Relaxed structures: P4mm BaTiO3(110) on Fm-3m Mg2Si(111)

4 cells of BaTiO3(110) on 5 of Mg2Si(111), with [001] along [1-21]; the film is strained by −0.6% and −4.1% in the plane and +2.5% along its normal. The learned potential PET-MAD placed the film on the substrate, for up to three pairs of terminations. DFT then relaxed up to 6 Å on each side of the interface, with the rest of the substrate held and the rest of the film rigid, and the same atoms of each slab alone.

The interface (28 Ba, 70 Mg, 84 O, 35 Si and 28 Ti atoms), relaxed in r2SCAN+rVV10:
245
Lattice="0 7.7426 0 -11.1754 -3.8713 0 0 0 60.48" pbc="T T F"
Mg -6.705 -1.288 7.654
Mg -8.94 2.584 7.654
Mg -4.47 2.584 7.654
Mg 0 2.583 7.654
Mg -2.235 6.455 7.654
Si -8.94 0.001 8.332
Si -4.47 0.001 8.332
Si 0 0.001 8.332
Si -6.705 3.872 8.332
Si -2.235 3.872 8.332
Mg -8.939 -2.58 9.323
Mg -11.174 1.291 9.323
Mg -6.704 1.291 9.323
Mg -2.234 1.291 9.323
Mg -4.469 5.163 9.323
Mg -8.939 0 11.103
Mg -4.469 0 11.103
Mg 0.001 0 11.103
Mg -6.704 3.872 11.103
Mg -2.234 3.872 11.103
Si -8.94 -2.58 12.036
Si -6.705 1.291 12.036
Si -2.235 1.291 12.036
Si -4.47 5.162 12.036
Si 0.001 5.162 12.036
Mg -6.705 -1.29 12.931
Mg -8.94 2.581 12.931
Mg -4.47 2.581 12.931
Mg 0 2.581 12.931
Mg -2.235 6.452 12.931
Mg -8.94 -2.581 14.756
Mg -6.705 1.29 14.756
Mg -2.235 1.29 14.756
Mg -4.47 5.162 14.756
Mg 0 5.162 14.756
Si -6.705 -1.29 15.669
Si -8.94 2.581 15.669
Si -4.47 2.581 15.669
Si 0 2.581 15.669
Si -2.235 6.452 15.669
Mg -8.94 0 16.581
Mg -4.47 0 16.581
Mg 0 0 16.581
Mg -6.705 3.871 16.581
Mg -2.235 3.871 16.581
Mg -6.705 -1.29 18.406
Mg -8.94 2.581 18.406
Mg -4.47 2.581 18.406
Mg 0 2.581 18.406
Mg -2.235 6.452 18.406
Si -8.94 0 19.319
Si -4.47 0 19.319
Si 0 0 19.319
Si -6.705 3.871 19.319
Si -2.235 3.871 19.319
Mg -8.94 -2.581 20.231
Mg -6.705 1.29 20.231
Mg -2.235 1.29 20.231
Mg -4.47 5.162 20.231
Mg 0 5.162 20.231
Mg -8.94 0 22.056
Mg -4.47 0 22.056
Mg 0 0 22.056
Mg -6.705 3.871 22.056
Mg -2.235 3.871 22.056
Si -8.94 -2.581 22.969
Si -6.705 1.29 22.969
Si -2.235 1.29 22.969
Si -4.47 5.162 22.969
Si 0 5.162 22.969
Mg -6.705 -1.29 23.881
Mg -8.94 2.581 23.881
Mg -4.47 2.581 23.881
Mg 0 2.581 23.881
Mg -2.235 6.452 23.881
Mg -8.94 -2.581 25.706
Mg -6.705 1.29 25.706
Mg -2.235 1.29 25.706
Mg -4.47 5.162 25.706
Mg 0 5.162 25.706
Si -6.708 -1.287 26.613
Si -8.923 2.602 26.63
Si -4.472 2.58 26.612
Si -0.002 2.558 26.579
Si -2.245 6.479 26.618
Mg -8.96 0.002 27.522
Mg -2.224 3.879 27.502
Mg -4.518 0.024 27.597
Mg -11.166 3.851 27.578
Mg -6.653 3.905 27.605
Mg -11.165 -1.372 29.329
Mg -2.277 6.532 29.346
Mg -6.669 -1.278 29.414
Mg -4.478 2.593 29.411
Mg -8.87 2.652 29.373
Si -2.183 3.847 30.145
Si -9.002 -0.029 30.18
Si -11.153 -3.849 30.434
Si -4.566 0.042 30.394
Si -6.571 3.922 30.406
Mg -0.022 5.154 30.734
Mg -8.79 -2.52 31.219
Mg -2.326 1.348 31.214
Mg -7.027 1.363 31.296
Mg -4.111 5.251 31.277
O -8.086 1.52 32.974
O -2.821 1.492 33.08
O -3.227 5.327 33.12
O -8.647 -2.427 33.163
Ba -9.968 -0.413 34.13
Ba -4.424 -0.402 34.202
Ba -10 3.337 34.156
O -1.503 -0.513 34.345
Ba -4.439 3.342 34.268
O -1.467 3.446 34.338
O -7.068 -0.502 34.415
Ti -1.891 5.334 34.39
Ti -7.388 -2.413 34.504
Ti -1.728 1.471 34.5
O -7.069 3.436 34.498
Ti -7.304 1.465 34.563
O -0.083 1.465 35.645
O -5.703 5.354 35.737
O -8.642 1.452 35.758
O -5.719 1.454 35.759
O -2.963 1.475 35.802
O -2.992 5.325 35.812
O -0.17 5.34 35.752
O -8.553 -2.389 35.862
Ti -10.103 -2.404 37.216
O -9.988 -0.47 37.202
O -4.376 -0.461 37.213
Ba -1.647 -0.486 37.243
Ti -10.154 1.465 37.195
O -9.981 3.406 37.192
O -4.39 3.397 37.199
Ba -1.645 3.42 37.248
Ti -4.535 5.342 37.211
Ba -7.244 -0.468 37.277
Ti -4.502 1.464 37.278
Ba -7.248 3.403 37.282
O -5.8 1.469 38.613
O -0.236 1.467 38.569
O -5.815 5.341 38.594
O -0.224 5.343 38.604
O -8.619 -2.402 38.693
O -8.593 1.469 38.687
O -3.027 1.472 38.681
O -3.015 5.338 38.691
Ti -7.355 -2.415 40.103
Ba -10.069 -0.473 40.101
O -7.17 -0.46 40.104
Ba -4.481 -0.473 40.101
O -1.583 -0.46 40.104
Ti -7.355 1.456 40.103
Ti -1.767 1.456 40.103
Ba -10.069 3.398 40.101
O -7.17 3.411 40.104
Ba -4.481 3.399 40.101
O -1.583 3.412 40.104
Ti -1.767 5.327 40.103
O -8.586 -2.399 41.507
O -8.586 1.472 41.507
O -2.998 1.472 41.507
O -2.998 5.344 41.507
O -5.792 1.472 41.583
O -0.205 1.472 41.583
O -5.792 5.343 41.583
O -0.205 5.343 41.583
Ti -10.149 -2.415 42.984
O -9.964 -0.46 42.985
Ba -7.275 -0.473 42.982
O -4.377 -0.46 42.985
Ba -1.687 -0.473 42.982
Ti -10.149 1.456 42.984
Ti -4.561 1.456 42.984
O -9.964 3.412 42.985
Ba -7.275 3.398 42.982
O -4.377 3.411 42.985
Ba -1.687 3.398 42.982
Ti -4.561 5.327 42.984
O -5.792 1.472 44.388
O -0.204 1.472 44.388
O -5.792 5.343 44.388
O -0.204 5.343 44.388
O -8.586 -2.399 44.464
O -8.586 1.472 44.464
O -2.998 1.472 44.464
O -2.998 5.343 44.464
Ti -7.355 -2.415 45.865
Ba -10.069 -0.473 45.864
O -7.17 -0.46 45.866
Ba -4.481 -0.473 45.864
O -1.583 -0.46 45.866
Ti -7.355 1.456 45.865
Ti -1.767 1.456 45.865
Ba -10.069 3.398 45.864
O -7.17 3.411 45.866
Ba -4.481 3.399 45.864
O -1.583 3.412 45.866
Ti -1.767 5.327 45.865
O -8.586 -2.399 47.269
O -8.586 1.472 47.269
O -5.792 1.472 47.345
O -2.998 1.472 47.269
O -0.205 1.472 47.345
O -5.792 5.343 47.345
O -2.998 5.344 47.269
O -0.205 5.343 47.345
Ba -7.26 -0.47 48.708
Ba -1.672 -0.47 48.708
Ba -7.26 3.401 48.708
Ba -1.672 3.401 48.708
Ti -10.153 -2.41 48.766
O -9.98 -0.462 48.753
O -4.392 -0.462 48.753
Ti -10.153 1.461 48.766
Ti -4.566 1.461 48.766
O -9.98 3.409 48.753
O -4.392 3.409 48.753
Ti -4.566 5.332 48.766
O -8.591 -2.401 50.138
O -8.591 1.47 50.138
O -3.003 1.47 50.138
O -3.003 5.341 50.138
O -5.738 1.472 50.205
O -0.15 1.472 50.205
O -5.738 5.343 50.205
O -0.15 5.343 50.205
Ti -7.469 -2.4 51.555
Ti -7.469 1.471 51.555
Ti -1.882 1.471 51.555
Ti -1.882 5.343 51.555
Ba -10.05 -0.464 51.747
O -7.07 -0.464 51.669
Ba -4.463 -0.464 51.747
O -1.482 -0.464 51.669
Ba -10.05 3.407 51.747
O -7.07 3.408 51.669
Ba -4.463 3.407 51.747
O -1.482 3.408 51.669
O -8.67 -2.399 52.817
O -8.67 1.472 52.817
O -3.083 1.472 52.817
O -3.083 5.343 52.817

The strained slab of P4mm BaTiO3(110) alone (28 Ba, 84 O and 28 Ti atoms), relaxed in r2SCAN+rVV10:
140
Lattice="0 7.7426 0 -11.1754 -3.8713 0 0 0 33.6" pbc="T T F"
O -8.688 -2.391 6.981
O -8.688 1.481 6.981
O -3.1 1.48 6.981
O -3.1 5.352 6.981
Ba -10.057 -0.456 8.05
O -7.083 -0.455 8.125
Ba -4.47 -0.456 8.051
O -1.495 -0.455 8.126
Ba -10.057 3.416 8.051
O -7.083 3.416 8.126
Ba -4.47 3.416 8.051
O -1.495 3.416 8.126
Ti -7.477 -2.391 8.231
Ti -7.477 1.48 8.231
Ti -1.889 1.48 8.231
Ti -1.889 5.351 8.231
O -5.748 1.481 9.576
O -0.161 1.481 9.576
O -5.749 5.352 9.576
O -0.161 5.352 9.576
O -8.6 -2.391 9.652
O -8.6 1.481 9.652
O -3.012 1.481 9.653
O -3.012 5.352 9.653
Ti -10.159 -2.395 11.022
O -9.993 -0.454 11.029
O -4.405 -0.454 11.029
Ti -10.159 1.477 11.022
Ti -4.571 1.476 11.022
O -9.993 3.417 11.028
O -4.405 3.417 11.029
Ti -4.571 5.348 11.022
Ba -7.266 -0.457 11.064
Ba -1.678 -0.457 11.064
Ba -7.266 3.414 11.064
Ba -1.678 3.414 11.064
O -5.817 1.482 12.427
O -0.229 1.482 12.427
O -5.817 5.353 12.427
O -0.229 5.353 12.427
O -8.603 -2.39 12.522
O -8.603 1.482 12.522
O -3.016 1.482 12.522
O -3.016 5.353 12.522
Ti -7.365 -2.404 13.916
Ba -10.079 -0.461 13.915
Ba -4.491 -0.461 13.915
O -7.18 -0.448 13.917
O -1.593 -0.448 13.917
Ti -7.365 1.468 13.916
Ti -1.777 1.468 13.916
Ba -10.079 3.41 13.915
O -7.18 3.423 13.917
Ba -4.491 3.41 13.915
O -1.593 3.423 13.917
Ti -1.777 5.339 13.916
O -8.596 -2.388 15.32
O -8.596 1.484 15.32
O -3.008 1.484 15.32
O -3.008 5.355 15.32
O -5.802 1.484 15.396
O -0.214 1.484 15.396
O -5.802 5.355 15.396
O -0.214 5.355 15.396
Ti -10.159 -2.404 16.797
Ba -7.285 -0.461 16.796
Ba -1.697 -0.461 16.796
O -9.974 -0.448 16.798
O -4.387 -0.448 16.798
Ti -10.159 1.468 16.797
Ti -4.571 1.468 16.797
O -9.974 3.423 16.798
Ba -7.285 3.41 16.796
O -4.387 3.423 16.798
Ba -1.697 3.41 16.796
Ti -4.571 5.339 16.797
O -5.802 1.484 18.201
O -0.214 1.484 18.201
O -5.802 5.355 18.201
O -0.214 5.355 18.201
O -8.596 -2.388 18.277
O -8.596 1.484 18.277
O -3.008 1.484 18.277
O -3.008 5.355 18.277
Ti -7.365 -2.404 19.678
Ba -10.079 -0.461 19.677
Ba -4.491 -0.461 19.677
O -7.18 -0.448 19.679
O -1.593 -0.448 19.679
Ti -7.365 1.468 19.678
Ti -1.777 1.468 19.678
Ba -10.079 3.41 19.677
O -7.18 3.423 19.679
Ba -4.491 3.41 19.677
O -1.593 3.423 19.679
Ti -1.777 5.339 19.678
O -8.596 -2.388 21.082
O -8.596 1.484 21.082
O -3.008 1.484 21.082
O -3.008 5.355 21.082
O -5.802 1.484 21.158
O -0.214 1.484 21.158
O -5.802 5.355 21.158
O -0.214 5.355 21.158
Ba -7.27 -0.458 22.521
Ba -1.682 -0.458 22.521
Ba -7.27 3.413 22.521
Ba -1.682 3.413 22.521
Ti -10.163 -2.399 22.58
O -9.99 -0.451 22.567
O -4.402 -0.45 22.567
Ti -10.163 1.472 22.58
Ti -4.575 1.472 22.58
O -9.99 3.421 22.567
O -4.402 3.421 22.567
Ti -4.575 5.344 22.58
O -8.601 -2.39 23.952
O -8.601 1.482 23.952
O -5.748 1.483 24.018
O -3.013 1.482 23.952
O -0.16 1.483 24.018
O -5.748 5.354 24.018
O -3.013 5.353 23.952
O -0.16 5.354 24.018
Ti -7.479 -2.389 25.368
Ti -7.479 1.483 25.368
Ti -1.892 1.483 25.368
Ti -1.892 5.354 25.368
O -7.08 -0.452 25.482
O -1.492 -0.452 25.482
O -7.08 3.419 25.482
O -1.492 3.419 25.482
Ba -10.06 -0.453 25.56
Ba -4.473 -0.453 25.56
Ba -10.06 3.419 25.56
Ba -4.473 3.419 25.56
O -8.68 -2.388 26.63
O -8.68 1.483 26.63
O -3.092 1.483 26.63
O -3.092 5.355 26.63
